Relaxed surfaces of Nb6C5 (C2/m)

Miller indices refer to the conventional cell with roughly a = 10.0 Å, b = 4.5 Å, c = 6.3 Å, beta = 108.6°. A slab's termination, or an adsorbate's site, needn't be the most stable one. Unless it was free, the lattice is the bulk crystal's, which may come from another functional.

A (010) slab (25 C and 30 Nb atoms), relaxed in r2SCAN:
55
Lattice="6.2968 0 0 -3.0845 9.415 0 0 0 23.7679" pbc="T T F"
C 4.733 1.619 7.291
C 1.606 4.708 7.269
C -1.521 7.796 7.291
C 1.585 1.585 7.363
C 1.627 7.83 7.363
Nb 3.148 0 7.506
Nb 3.102 3.048 7.536
Nb 0.09 3.067 7.517
Nb 3.122 6.348 7.517
Nb 0.11 6.367 7.536
Nb 0 0 7.552
C 0 0 9.638
C 0.034 3.103 9.631
C 3.172 3.141 9.64
Nb -1.542 4.708 9.59
C 0.04 6.274 9.64
C 3.178 6.312 9.631
Nb 1.59 1.567 9.66
Nb 4.755 1.608 9.689
Nb 1.606 4.708 9.697
Nb -1.542 7.807 9.689
Nb 1.622 7.848 9.66
Nb 0 0 11.884
Nb 3.148 0 11.884
C 1.58 1.591 11.884
C 4.721 1.568 11.884
Nb 0.04 3.113 11.884
Nb 3.128 3.081 11.884
C 1.606 4.708 11.884
Nb 0.085 6.334 11.884
Nb 3.172 6.302 11.884
C -1.509 7.847 11.884
C 1.632 7.824 11.884
C 0 0 14.13
Nb 1.59 1.567 14.107
Nb 4.755 1.608 14.079
C 0.034 3.103 14.137
C 3.172 3.141 14.128
Nb 1.606 4.708 14.071
C 0.04 6.274 14.128
C 3.178 6.312 14.137
Nb -1.542 7.807 14.079
Nb 1.622 7.848 14.107
Nb -1.542 4.708 14.178
Nb 0 0 16.215
Nb 3.102 3.048 16.231
Nb 0.11 6.367 16.231
Nb 3.148 0 16.262
Nb 0.09 3.067 16.251
Nb 3.122 6.348 16.251
C 1.585 1.585 16.405
C 1.627 7.83 16.405
C 4.733 1.619 16.477
C 1.606 4.708 16.499
C -1.521 7.796 16.477

A (20-1) slab (15 C and 18 Nb atoms), relaxed in r2SCAN with the first 11 atoms held:
33
Lattice="4.4939 0 0 2.247 6.6455 0 0 0 26.0262" pbc="T T F"
Nb 2.247 0.021 11.861
C 2.247 2.251 11.85
Nb 4.494 2.274 11.858
Nb 2.247 4.414 11.864
C 4.494 4.436 11.871
Nb 4.494 4.481 14.006
C 2.247 0.027 14.077
Nb 2.247 2.243 14.091
C 4.494 2.243 14.091
C 2.247 4.46 14.105
Nb 4.494 0.005 14.176
C 4.494 0.046 7.343
C 4.494 4.428 7.308
Nb 2.247 4.539 7.529
Nb 4.494 6.574 7.527
Nb 4.494 2.251 7.557
C 2.247 0.021 9.614
Nb 4.494 0.033 9.6
C 4.494 2.241 9.607
C 2.247 4.462 9.602
Nb 2.247 2.225 9.714
Nb 4.494 4.463 9.693
Nb 2.247 0.049 16.295
C 4.494 0.047 16.324
C 2.247 2.229 16.338
Nb 4.494 2.23 16.299
Nb 2.247 4.45 16.312
Nb 4.494 0.004 18.417
Nb 2.247 2.27 18.43
Nb 4.494 4.448 18.423
C 2.247 0.017 18.605
C 4.494 2.255 18.618
C 2.247 4.455 18.597

A (201) slab (20 C and 24 Nb atoms), relaxed in r2SCAN with the first 18 atoms held:
44
Lattice="4.4939 0 0 -2.247 9.1987 0 0 0 27.1343" pbc="T T F"
C 2.247 8.644 11.148
Nb 0 8.735 11.192
Nb 0 1.631 11.649
C 2.247 1.618 11.669
C 0 3.789 12.224
Nb 2.247 3.789 12.224
Nb 0 5.947 12.798
C 2.247 5.96 12.778
Nb 2.247 8.042 13.255
C 0 8.132 13.299
Nb 2.247 1.084 13.835
C 2.247 3.235 14.37
Nb 0 3.325 14.415
C 0 5.407 14.892
Nb 2.247 5.42 14.872
Nb 0 7.578 15.446
C 2.247 7.578 15.446
C 2.247 0.55 16
Nb 0 2.899 7.572
C 0 4.863 7.836
Nb 2.247 4.955 8.116
C 2.247 7.022 8.423
Nb 0 6.987 8.654
C 0 9.19 8.909
Nb 2.247 9.067 9.116
Nb 2.247 2.087 9.527
C 0 2.152 9.533
Nb 0 4.303 10.092
C 2.247 4.338 10.09
Nb 2.246 6.485 10.651
Nb 0 0.53 15.951
Nb 2.247 2.682 16.43
C 0 2.706 16.512
Nb 0.001 4.863 17.023
C 0 7.037 17.655
Nb 2.247 7.177 17.72
Nb 2.247 0.101 18.025
C 0 0.037 18.087
Nb 0 2.21 18.519
C 2.247 2.127 18.754
Nb 2.247 4.284 18.995
C 0 4.279 19.231
Nb 0 6.231 19.6
C 2.247 6.306 19.765

A (110) slab (30 C and 36 Nb atoms), relaxed in r2SCAN:
66
Lattice="5.458 0 0 1.752 12.0359 0 0 0 26.9469" pbc="T T F"
C 1.122 0.335 7.523
Nb 4.448 11.297 8.223
Nb 1.822 2.111 8.266
Nb 0.957 5.183 8.253
Nb 5.484 8.242 8.291
C 2.706 4.141 8.6
C 1.761 7.093 8.649
C 6.296 10.058 8.632
C 3.603 1.104 8.732
Nb 7.184 12.017 9.328
Nb 4.475 3.025 9.374
Nb 2.671 8.995 9.378
Nb 3.501 5.989 9.519
C 0.867 1.895 10.098
C 5.424 4.928 10.098
C 4.476 7.924 10.087
C 3.572 10.943 10.111
Nb 2.696 0.775 10.801
Nb 1.696 3.82 10.807
Nb 6.272 6.803 10.771
Nb 5.316 9.852 10.813
C 2.681 5.732 11.441
C 6.281 11.742 11.437
Nb 5.49 1.599 12.133
Nb 4.523 4.654 12.124
Nb 2.66 10.687 12.112
Nb 3.648 7.628 12.158
C 1.763 0.522 12.802
C 0.861 3.528 12.803
C 5.376 6.536 12.796
C 4.466 9.548 12.809
Nb 2.681 2.439 13.473
Nb 1.764 5.454 13.451
Nb 6.286 8.457 13.473
Nb 5.351 11.461 13.496
C 4.502 1.35 14.144
C 3.6 4.356 14.145
C 2.648 7.366 14.138
C 1.739 10.379 14.151
Nb 0.839 0.225 14.823
Nb 5.331 3.28 14.814
Nb 4.455 6.227 14.835
Nb 3.467 9.286 14.789
C 0.834 5.173 15.51
C 4.433 11.182 15.505
Nb 3.667 1.058 16.14
Nb 2.667 4.103 16.145
Nb 1.798 7.062 16.134
Nb 6.3 10.112 16.175
C 4.496 2.983 16.849
C 3.543 5.971 16.836
C 7.148 11.987 16.848
C 2.639 8.991 16.86
Nb 3.614 10.925 17.428
Nb 0.888 1.853 17.573
Nb 5.389 4.898 17.619
Nb 4.444 7.919 17.569
C 1.759 3.774 18.215
C 2.657 0.737 18.347
C 6.276 6.857 18.315
C 5.354 9.821 18.298
Nb 3.541 2.768 18.681
Nb 2.667 5.618 18.724
Nb 1.631 8.672 18.656
Nb 6.158 11.731 18.694
C 4.241 4.544 19.424

A (13-1) slab (40 C and 48 Nb atoms), relaxed in r2SCAN with the first 33 atoms held:
88
Lattice="9.4692 0 0 2.1063 9.6809 0 0 0 26.1597" pbc="T T F"
C 3.175 0.349 11.019
Nb 4.297 5.216 11.004
Nb 2.65 2.433 11.258
C 3.711 7.312 11.259
Nb 3.173 9.449 11.504
C 0.528 1.905 11.749
Nb 1.589 6.784 11.75
Nb 9.411 4.001 12.004
C 10.533 8.868 11.989
Nb 7.908 1.343 12.231
C 8.961 6.183 12.231
C 7.389 3.498 12.472
Nb 8.511 8.365 12.457
C 5.819 0.781 12.712
Nb 6.864 5.582 12.711
Nb 5.28 2.918 12.957
Nb 3.696 0.253 13.203
C 4.742 5.054 13.203
C 3.172 2.337 13.442
Nb 4.156 7.151 13.457
Nb 2.653 4.492 13.684
C 3.706 9.333 13.684
Nb 1.149 1.834 13.91
C 2.134 6.648 13.925
C 10.033 3.931 14.165
Nb 11.078 8.732 14.165
Nb 9.494 6.067 14.41
Nb 7.91 3.402 14.656
C 8.956 8.204 14.656
Nb 6.264 0.619 14.911
C 7.386 5.487 14.895
C 5.814 2.802 15.137
Nb 6.867 7.642 15.137
C 8.726 2.249 7.49
Nb 9.777 7.039 7.532
C 9.329 9.005 7.653
Nb 8.328 4.182 7.819
C 7.829 6.451 7.767
Nb 6.866 1.53 8.02
C 6.312 3.73 8.114
C 4.68 0.968 8.258
Nb 7.412 8.606 8.284
Nb 5.844 5.745 8.477
Nb 4.254 3.138 8.737
C 3.702 5.322 8.676
Nb 2.659 0.525 8.972
C 2.154 2.556 9.032
Nb 3.15 7.367 9.241
C 2.739 9.517 9.227
Nb 1.656 4.698 9.251
Nb 9.587 2.003 9.436
C 10.557 6.874 9.523
C 8.982 4.143 9.806
Nb 10.065 8.997 9.755
Nb 8.456 6.302 10.105
Nb 6.853 3.591 10.333
C 7.913 8.442 10.316
C 6.329 5.698 10.54
Nb 5.267 0.87 10.604
C 4.743 3.036 10.773
Nb 5.81 7.877 10.778
Nb 5.299 4.965 15.306
C 4.234 0.148 15.377
Nb 3.704 2.258 15.589
C 4.764 7.092 15.597
Nb 4.221 9.243 15.8
C 1.572 1.688 16.107
Nb 2.656 6.541 16.087
Nb 0.95 3.772 16.359
C 2.115 8.646 16.357
Nb 8.911 1.129 16.677
C 9.985 5.972 16.678
Nb 9.523 8.17 16.719
C 8.403 3.262 16.867
Nb 7.875 5.305 16.967
C 6.847 0.516 17.217
Nb 6.315 2.685 17.169
Nb 4.696 0.096 17.44
C 5.9 4.869 17.67
Nb 5.205 6.933 17.662
C 4.251 2.112 17.828
Nb 3.8 4.273 17.865
Nb 2.212 1.679 18.107
C 4.798 9.086 18.14
C 3.252 6.422 18.336
Nb 2.82 8.524 18.347
C 1.787 3.745 18.503
Nb 1.316 5.705 18.571
